Relaxed structures: I4/m Zr5Te4(110) on Fm-3m Au(110)

5 cells of Zr5Te4(110) on 12 of Au(110), with [1-1-3] along [3-3-2]; the film is strained by +1.1% and −4.0% in the plane and +1.4% along its normal. The learned potential PET-MAD placed the film on the substrate, for up to three pairs of terminations. DFT then relaxed up to 6 Å on each side of the interface, with the rest of the substrate held and the rest of the film rigid, and the same atoms of each slab alone.

The interface (96 Au, 40 Te and 50 Zr atoms), relaxed in r2SCAN+rVV10:
186
Lattice="8.722 4.1116 0 -8.722 12.3348 0 0 0 38.4" pbc="T T F"
Au -1.447 2.052 6.572
Au 1.46 2.052 6.572
Au -4.355 6.164 6.572
Au -1.448 6.164 6.572
Au 1.46 6.164 6.572
Au 4.367 6.164 6.572
Au -7.262 10.276 6.572
Au -4.355 10.276 6.572
Au -1.447 10.276 6.572
Au 1.46 10.276 6.572
Au -4.355 14.387 6.572
Au -1.448 14.387 6.572
Au -2.903 4.108 7.83
Au 0.005 4.108 7.83
Au 2.912 4.108 7.83
Au 5.819 4.108 7.83
Au -5.81 8.22 7.83
Au -2.903 8.22 7.83
Au 0.004 8.22 7.83
Au 2.912 8.22 7.83
Au -8.717 12.331 7.83
Au -5.81 12.331 7.83
Au -2.903 12.331 7.83
Au 0.004 12.331 7.83
Au -1.45 2.055 9.414
Au 1.458 2.055 9.414
Au -4.357 6.166 9.414
Au -1.45 6.166 9.414
Au 1.458 6.166 9.414
Au 4.365 6.166 9.414
Au -7.264 10.278 9.414
Au -4.357 10.278 9.414
Au -1.45 10.278 9.414
Au 1.458 10.278 9.414
Au -4.357 14.389 9.414
Au -1.45 14.389 9.414
Au 0.001 0.001 10.829
Au -2.906 4.112 10.829
Au 0.001 4.112 10.829
Au 2.909 4.112 10.829
Au 5.816 4.112 10.829
Au -5.813 8.224 10.829
Au -2.906 8.224 10.829
Au 0.002 8.224 10.829
Au 2.909 8.224 10.829
Au -5.813 12.336 10.829
Au -2.906 12.336 10.829
Au 0.002 12.336 10.829
Au 1.447 2.066 12.275
Au -4.355 6.197 12.285
Au -1.44 6.192 12.281
Au 1.462 6.161 12.29
Au 4.369 6.154 12.29
Au 7.25 6.185 12.308
Au -4.369 10.302 12.315
Au -1.439 10.305 12.303
Au 1.471 10.294 12.296
Au -4.359 14.338 12.315
Au -1.471 14.329 12.323
Au 1.445 14.375 12.294
Au -0.045 16.42 13.608
Au 5.812 4.031 13.696
Au -0.013 4.141 13.705
Au 2.923 4.058 13.69
Au -2.911 4.161 13.706
Au 0.055 8.246 13.721
Au 2.943 8.211 13.669
Au -5.795 8.277 13.722
Au -2.868 8.29 13.687
Au -5.88 12.338 13.754
Au -2.932 12.262 13.796
Au 0.003 12.304 13.762
Au 1.355 2.065 15.162
Au 4.368 6.127 15.174
Au -4.263 6.249 15.176
Au -1.379 6.225 15.197
Au 1.478 6.162 15.213
Au 7.179 6.231 15.22
Au 1.589 10.294 15.203
Au 1.337 14.33 15.246
Au -1.345 10.274 15.26
Au -4.481 10.383 15.309
Au -4.357 14.208 15.328
Au -1.53 14.162 15.348
Au 8.507 4.08 16.338
Au 2.816 3.999 16.496
Au 5.685 4.085 16.48
Au 3.155 8.236 16.487
Au -2.81 8.29 16.476
Au -0.021 4.102 16.613
Au -2.799 4.241 16.644
Au -5.805 8.246 16.559
Au 0.266 8.304 16.642
Au -6.094 12.425 16.697
Au 0.058 12.149 16.802
Au -2.888 12.032 16.869
Zr -1.295 9.785 18.54
Zr 5.609 6.36 18.557
Zr 0.648 0.517 18.855
Zr 2.076 7.96 18.934
Zr -4.882 11.265 18.859
Te 6.497 3.589 19.024
Te 2.939 5.187 18.991
Te -0.628 6.84 18.991
Te -4.029 8.487 18.965
Te 1.139 14.134 19.002
Te -0.426 3.149 19.589
Te 4.787 8.928 19.681
Te 1.297 10.6 19.686
Te -2.188 12.276 19.72
Te 3.151 1.596 19.753
Zr 4.426 3.814 21.095
Zr 0.858 5.4 21.08
Zr -2.628 7.041 21.067
Zr -6.099 8.684 21.11
Zr -0.861 14.456 21.11
Zr 7.236 5.104 21.483
Zr 3.712 6.748 21.497
Zr 0.183 8.384 21.47
Zr -3.263 10.034 21.454
Zr -6.728 11.661 21.49
Zr -2.181 3.913 21.842
Zr 1.271 2.29 21.878
Zr 3.019 9.678 21.904
Zr -0.464 11.32 21.894
Zr -3.912 12.985 21.936
Te 2.597 4.506 23.269
Te -0.895 6.144 23.28
Te -4.364 7.789 23.283
Te 0.857 13.542 23.297
Te -2.621 15.202 23.305
Te -0.745 2.536 24.043
Zr 5.264 5.52 24.01
Zr 1.775 7.164 24.01
Te 4.488 8.292 24.043
Zr -1.714 8.809 24.01
Te 0.999 9.937 24.043
Zr -5.202 10.454 24.01
Te -2.49 11.581 24.043
Te -5.978 13.226 24.043
Zr 0.031 16.21 24.01
Te 4.703 4.373 26.648
Te 1.214 6.017 26.648
Te -2.275 7.662 26.648
Te -5.764 9.307 26.648
Te -0.53 15.063 26.648
Zr 7.41 5.5 26.68
Zr 3.922 7.144 26.68
Zr 0.433 8.789 26.68
Zr -3.056 10.434 26.68
Zr -6.545 12.078 26.68
Te 1.345 2.394 27.434
Te -2.144 4.039 27.434
Te 3.089 9.795 27.434
Te -0.4 11.44 27.434
Te -3.889 13.084 27.434
Zr 6.158 2.972 28.777
Zr 2.67 4.617 28.777
Zr -0.819 6.261 28.777
Zr -4.308 7.906 28.777
Zr 0.925 13.662 28.777
Zr 0.232 0.157 29.175
Zr 5.466 5.914 29.175
Zr 1.977 7.558 29.175
Zr -1.512 9.203 29.175
Zr -5.001 10.848 29.175
Zr 3.037 1.454 29.661
Zr -0.452 3.099 29.661
Zr 4.781 8.855 29.661
Zr 1.293 10.5 29.661
Zr -2.196 12.144 29.661
Te 4.365 3.666 31.013
Te 0.876 5.31 31.013
Te -2.613 6.955 31.013
Te 2.621 12.711 31.013
Te -0.868 14.356 31.013
Zr 7.026 4.717 31.464
Zr 3.537 6.362 31.464
Zr 0.048 8.006 31.464
Zr -3.441 9.651 31.464
Zr -6.929 11.296 31.464
Te 0.98 1.682 31.788
Te 6.213 7.438 31.788
Te 2.724 9.083 31.788
Te -0.765 10.727 31.788
Te -4.254 12.372 31.788

The strained slab of I4/m Zr5Te4(110) alone (40 Te and 50 Zr atoms), relaxed in r2SCAN+rVV10:
90
Lattice="8.722 4.1116 0 -8.722 12.3348 0 0 0 25.92" pbc="T T F"
Te 6.433 3.532 6.535
Te 2.944 5.176 6.535
Te -0.545 6.822 6.535
Te -4.034 8.466 6.535
Te 1.2 14.222 6.535
Zr 0.396 0.506 6.846
Zr 5.629 6.262 6.846
Zr 2.141 7.907 6.846
Zr -1.349 9.551 6.846
Zr -4.837 11.196 6.846
Te 3.058 1.542 7.286
Te -0.431 3.187 7.286
Te 4.803 8.944 7.287
Te 1.313 10.588 7.286
Te -2.175 12.233 7.287
Zr 4.356 3.716 8.671
Zr 0.867 5.361 8.671
Zr -2.621 7.006 8.671
Zr -6.111 8.65 8.671
Zr -0.877 14.407 8.671
Zr 7.193 5.065 9.133
Zr 3.704 6.709 9.133
Zr 0.215 8.354 9.133
Zr -3.273 9.999 9.133
Zr -6.762 11.643 9.133
Zr 1.295 2.27 9.513
Zr -2.194 3.914 9.513
Zr 3.039 9.671 9.513
Zr -0.45 11.315 9.513
Zr -3.938 12.96 9.513
Te 2.595 4.472 10.884
Te -0.893 6.116 10.884
Te -4.382 7.761 10.884
Te 0.851 13.517 10.884
Te -2.638 15.162 10.884
Zr 5.259 5.487 11.627
Zr 1.771 7.131 11.627
Zr -1.718 8.776 11.627
Zr -5.207 10.421 11.627
Zr 0.026 16.177 11.627
Te -0.75 2.503 11.661
Te 4.483 8.259 11.661
Te 0.994 9.903 11.661
Te -2.494 11.548 11.661
Te -5.983 13.193 11.661
Te 4.698 4.34 14.266
Zr 7.406 5.467 14.298
Te 1.209 5.984 14.266
Zr 3.917 7.111 14.298
Te -2.28 7.629 14.266
Zr 0.428 8.756 14.298
Te -5.768 9.273 14.266
Zr -3.061 10.401 14.298
Zr -6.55 12.045 14.298
Te -0.535 15.03 14.266
Te 1.34 2.361 15.052
Te -2.149 4.006 15.052
Te 3.084 9.762 15.052
Te -0.405 11.407 15.052
Te -3.893 13.051 15.052
Zr 6.154 2.939 16.394
Zr 2.665 4.583 16.394
Zr -0.824 6.228 16.394
Zr -4.313 7.873 16.394
Zr 0.921 13.629 16.394
Zr 0.228 0.124 16.792
Zr 5.461 5.881 16.792
Zr 1.972 7.525 16.792
Zr -1.517 9.17 16.792
Zr -5.005 10.815 16.792
Zr -0.457 3.066 17.278
Zr 4.777 8.822 17.278
Zr 1.288 10.466 17.278
Zr -2.201 12.111 17.278
Zr -5.69 13.756 17.278
Te 4.36 3.632 18.63
Te 0.871 5.277 18.63
Te -2.617 6.922 18.63
Te 2.616 12.678 18.63
Te -0.873 14.323 18.63
Zr 7.021 4.684 19.081
Zr 3.532 6.329 19.081
Zr 0.043 7.973 19.081
Zr -3.445 9.618 19.081
Zr -6.934 11.263 19.081
Te 0.975 1.649 19.406
Te 6.208 7.405 19.406
Te 2.719 9.05 19.406
Te -0.77 10.694 19.406
Te -4.258 12.339 19.406
